Relaxed surfaces of HfZrC2 (P4/mmm)

Miller indices refer to the conventional cell with roughly a = 3.3 Å, c = 4.7 Å. A slab's termination, or an adsorbate's site, needn't be the most stable one. Unless it was free, the lattice is the bulk crystal's, which may come from another functional.

A (110) slab (8 C, 4 Hf and 4 Zr atoms), relaxed in RPBE:
16
Lattice="4.7054 0 0 0 4.7053 0 0 0 22.0579" pbc="T T F"
C 0 0 7.516
C 2.353 2.353 7.487
Zr 2.353 0 7.57
Hf 0 2.353 7.612
C 2.353 0 9.843
C 0 2.353 9.849
Hf 0 0 9.868
Zr 2.353 2.353 9.874
C 0 0 12.209
Zr 2.353 0 12.184
Hf 0 2.353 12.189
C 2.353 2.353 12.215
Hf 0 0 14.446
C 0 2.353 14.542
Zr 2.353 2.353 14.488
C 2.353 0 14.571

A (110) slab with CO added as an adsorbate (17 C, 8 Hf, 1 O and 8 Zr atoms), relaxed in RPBE with the first 16 atoms held:
34
Lattice="4.7054 4.7053 0 -4.7054 4.7053 0 0 0 22.0579" pbc="T T F"
C -2.353 2.353 6.237
C 2.353 2.353 6.237
C 0 0 6.266
Zr -2.353 4.705 6.32
C 0 4.705 6.266
Zr 2.353 4.705 6.32
Hf 0 2.353 6.362
Hf 0 7.058 6.362
Hf 0 0 8.618
Zr -2.353 2.353 8.624
C 0 2.353 8.599
Zr 2.353 2.353 8.624
C -2.353 4.705 8.593
Hf 0 4.705 8.618
C 2.353 4.705 8.593
C 0 7.058 8.599
Hf 0 2.352 10.931
Zr -2.353 4.705 10.895
Zr 2.353 4.705 10.892
Hf 0 7.058 10.931
C -2.353 2.361 10.987
C -4.698 4.705 10.98
C -0.008 4.705 10.98
C -2.353 7.05 10.987
Zr 2.353 2.432 13.219
Hf 0.081 4.705 13.181
Hf 4.624 4.705 13.181
Zr 2.353 6.978 13.219
C 0 2.353 13.294
C 2.353 4.705 13.307
C 0 7.058 13.294
C -2.353 4.705 13.548
C -2.349 4.705 14.875
O -2.345 4.705 16.069
